Relaxed structures from a DFT study of an adlayer of P(CH3)3 on Cu(111)

They can include metastable forms and reference structures, such as a clean host or a free molecule. Learned potentials proposed many of the starting structures, and made any amorphous part.

A slab (C12Cu64H36P4), relaxed in rev-vdW-DF2 with the first 32 atoms held:
116
Lattice="10.2041 0 0 -5.102 8.837 0 0 0 25" pbc="T T F"
Cu 1.276 0.736 6
Cu 3.826 0.736 6
Cu 6.378 0.736 6
Cu 8.929 0.736 6
Cu 0 2.946 6
Cu 2.551 2.946 6
Cu 5.102 2.946 6
Cu 7.653 2.946 6
Cu -1.276 5.155 6
Cu 1.275 5.155 6
Cu 3.826 5.155 6
Cu 6.378 5.155 6
Cu -2.551 7.364 6
Cu 0 7.364 6
Cu 2.551 7.364 6
Cu 5.102 7.364 6
Cu 0 0 8.083
Cu 2.551 0 8.083
Cu 5.102 0 8.083
Cu 7.653 0 8.083
Cu -1.276 2.209 8.083
Cu 1.275 2.209 8.083
Cu 3.826 2.209 8.083
Cu 6.378 2.209 8.083
Cu -2.551 4.418 8.083
Cu 0 4.418 8.083
Cu 2.551 4.418 8.083
Cu 5.102 4.418 8.083
Cu -3.827 6.628 8.083
Cu -1.276 6.628 8.083
Cu 1.276 6.628 8.083
Cu 3.826 6.628 8.083
Cu -0.04 1.498 10.139
Cu 2.519 1.503 10.124
Cu 5.076 1.499 10.128
Cu 1.224 3.709 10.146
Cu 3.786 3.719 10.13
Cu -2.59 5.902 10.144
Cu -0.042 5.902 10.148
Cu 2.511 5.912 10.148
Cu -3.868 8.119 10.141
Cu -1.304 8.115 10.127
Cu 1.252 8.113 10.133
Cu 7.611 1.506 10.162
Cu -1.351 3.681 10.201
Cu 6.355 3.693 10.164
Cu 5.069 5.94 10.183
Cu 3.817 8.108 10.183
Cu 1.254 0.804 12.148
Cu 6.315 0.721 12.169
Cu 3.78 0.761 12.154
Cu 8.886 0.768 12.179
Cu -0.065 2.979 12.227
Cu 2.495 2.995 12.191
Cu 5.014 2.987 12.153
Cu -1.325 5.161 12.22
Cu 1.228 5.182 12.223
Cu 3.782 5.203 12.215
Cu 6.336 5.178 12.194
Cu -2.552 7.388 12.152
Cu -0.031 7.376 12.205
Cu 2.52 7.385 12.222
Cu 5.13 7.429 12.398
Cu 7.534 2.927 12.469
P -4.284 7.898 14.535
P 6.775 2.45 14.639
H 4.783 1.044 14.732
H 4.337 2.766 14.684
H 0.155 1.431 14.795
H -1.879 7.954 14.821
H 1.9 1.189 14.884
H -2.452 6.278 14.889
H 7.522 0.171 14.972
H 2.672 4.353 15.008
H 1.132 6.846 15.006
C 5.041 2.042 15.117
C 0.932 0.776 15.207
C -2.674 7.301 15.211
H 6.409 4.679 15.508
H 4.729 5.999 15.473
H 3.728 7.454 15.517
C 7.611 1.097 15.557
H 8.669 1.337 15.699
H -2.084 4.178 15.696
C 4.742 7.075 15.692
C 7.073 3.852 15.787
C 2.299 4.191 16.034
C 0.823 6.581 16.031
P 0.545 4.756 16.109
H 4.955 2.051 16.218
H -0.113 7.115 16.247
H 0.904 0.76 16.31
H 2.352 3.115 16.256
H -2.693 7.366 16.314
H 7.135 0.962 16.544
H 2.939 4.739 16.746
H 1.598 6.906 16.747
H 5.033 7.245 16.743
H 6.864 3.547 16.827
C 0.261 4.578 17.939
H 0.257 3.509 18.203
H -0.723 4.993 18.204
H 5.412 0.126 18.278
H 4.67 2.995 18.529
H 1.036 5.091 18.534
P 3.167 1.057 18.605
H -0.825 7.72 18.831
C -0.515 8.765 18.978
C 3.885 2.651 19.219
H 3.1 3.421 19.239
H -3.43 8.476 19.93
H 4.953 0.051 20.01
C 2.083 0.652 20.052
H 1.238 1.355 20.084
H 4.315 2.547 20.228
H 2.628 0.704 21.008

A slab (C12Cu64H36P4), relaxed in rev-vdW-DF2 with the first 32 atoms held:
116
Lattice="10.2041 0 0 -5.102 8.837 0 0 0 25" pbc="T T F"
Cu 1.276 0.736 6
Cu 3.826 0.736 6
Cu 6.378 0.736 6
Cu 8.929 0.736 6
Cu 0 2.946 6
Cu 2.551 2.946 6
Cu 5.102 2.946 6
Cu 7.653 2.946 6
Cu -1.276 5.155 6
Cu 1.275 5.155 6
Cu 3.826 5.155 6
Cu 6.378 5.155 6
Cu -2.551 7.364 6
Cu 0 7.364 6
Cu 2.551 7.364 6
Cu 5.102 7.364 6
Cu 0 0 8.083
Cu 2.551 0 8.083
Cu 5.102 0 8.083
Cu 7.653 0 8.083
Cu -1.276 2.209 8.083
Cu 1.275 2.209 8.083
Cu 3.826 2.209 8.083
Cu 6.378 2.209 8.083
Cu -2.551 4.418 8.083
Cu 0 4.418 8.083
Cu 2.551 4.418 8.083
Cu 5.102 4.418 8.083
Cu -3.827 6.628 8.083
Cu -1.276 6.628 8.083
Cu 1.276 6.628 8.083
Cu 3.826 6.628 8.083
Cu -0.043 1.49 10.14
Cu 2.514 1.499 10.132
Cu -1.311 3.699 10.136
Cu 1.234 3.706 10.144
Cu 3.786 3.704 10.133
Cu 6.344 3.696 10.129
Cu -2.588 5.913 10.138
Cu -0.032 5.911 10.135
Cu 2.515 5.919 10.143
Cu -1.305 8.123 10.13
Cu 5.079 1.485 10.158
Cu 7.595 1.479 10.176
Cu 5.062 5.931 10.169
Cu -3.879 8.114 10.166
Cu 1.242 8.146 10.175
Cu 3.814 8.108 10.19
Cu 1.23 0.788 12.184
Cu 3.747 0.756 12.172
Cu 8.889 0.767 12.205
Cu -0.049 2.973 12.21
Cu 2.496 2.979 12.201
Cu 5.047 3.004 12.165
Cu 7.617 2.985 12.192
Cu -1.31 5.173 12.198
Cu 1.229 5.183 12.212
Cu 3.763 5.173 12.198
Cu 6.344 5.155 12.168
Cu -2.567 7.389 12.175
Cu -0.054 7.37 12.185
Cu 2.504 7.383 12.208
Cu 6.297 0.777 12.373
Cu 5.094 7.373 12.391
P 5.933 0.958 14.606
P 5.51 7.197 14.621
H 3.662 1.818 14.887
H -2.444 6.277 14.857
H 4.863 3.121 14.989
H 6.53 5.007 14.992
H 1.934 0.17 15.123
H -0.284 3.439 15.145
H 0.256 0.735 15.21
H 7.642 2.564 15.217
H 0.456 5.042 15.152
H 1.08 7.441 15.215
H -0.62 7.936 15.167
H 8.268 0.904 15.284
C 4.648 2.086 15.296
H 3.7 5.701 15.254
C -3.427 6.038 15.288
H 3.229 7.402 15.442
C 7.408 1.537 15.54
C 0.385 8.244 15.493
C -4.176 8.743 15.477
H 1.43 3.618 15.627
C 4.043 6.685 15.608
C 0.429 4.08 15.688
H 4.642 2.006 16.396
H -3.381 6.112 16.387
H 7.218 1.513 16.626
H 0.394 8.405 16.584
H -4.162 8.599 16.571
H 4.284 6.639 16.683
P -0.123 4.332 17.432
H 5.207 4.145 17.625
H -0.592 1.94 17.706
H 1.46 6.186 17.692
H 1.17 2.242 17.789
H 2.312 4.618 17.828
C 0.18 2.624 18.088
H 6.919 4.242 18.11
C 1.393 5.166 18.098
C 5.9 4.035 18.472
P 5.819 2.307 19.125
H 3.371 2.379 19.122
H 0.116 2.63 19.187
H 5.637 4.777 19.245
H 1.329 5.24 19.194
C 4.141 2.351 19.907
H 7.912 2.681 20.329
H 3.984 1.437 20.498
C 6.869 2.516 20.635
H 4.012 3.229 20.561
H 6.834 1.6 21.242
H 6.541 3.368 21.252
